Relaxed structures from a DFT study of gaseous Ru(allyl)(CO); name: (allyl)(carbonyl)ruthenium

They can include metastable forms and fragments. An ion may have rearranged or come apart. Learned potentials proposed many of the starting structures.

The neutral form of Ru(allyl)(CO) (4 C, 5 H, 1 O and 1 Ru atoms, doublet), relaxed in ωB97X-D3(BJ):
11
pbc="F F F"
Ru -1.029 -0.498 0.343
C -0.56 1.65 -0.029
C 0.577 0.888 0.269
C 0.859 -0.274 -0.511
H -0.855 2.451 0.639
H -0.878 1.76 -1.064
H 1.09 1.031 1.218
H 1.681 -0.915 -0.211
H 0.699 -0.229 -1.589
C -0.9 -2.368 0.45
O -0.686 -3.495 0.485

The cation of Ru(allyl)(CO) (4 C, 5 H, 1 O and 1 Ru atoms, charge +1, singlet), relaxed in ωB97X-D3(BJ):
11
pbc="F F F"
Ru -1.038 -0.603 -0.656
C -0.599 1.252 0.19
C 0.574 0.455 0.216
C 0.97 -0.157 -0.999
H -1.056 1.569 1.121
H -0.773 1.917 -0.659
H 0.969 0.097 1.161
H 1.728 -0.932 -0.991
H 0.903 0.412 -1.93
C -0.9 -1.684 0.811
O -0.777 -2.326 1.736

The anion of Ru(allyl)(CO) (4 C, 5 H, 1 O and 1 Ru atoms, charge -1, singlet), relaxed in ωB97X-D3(BJ):
11
pbc="F F F"
Ru -1.141 -0.486 -0.016
C -0.546 1.639 -0.027
C 0.471 0.715 0.378
C 0.843 -0.298 -0.568
H -0.888 2.378 0.696
H -0.543 1.996 -1.06
H 0.874 0.724 1.389
H 1.561 -1.05 -0.249
H 0.93 -0.038 -1.627
C -0.927 -2.244 0.375
O -0.633 -3.336 0.71
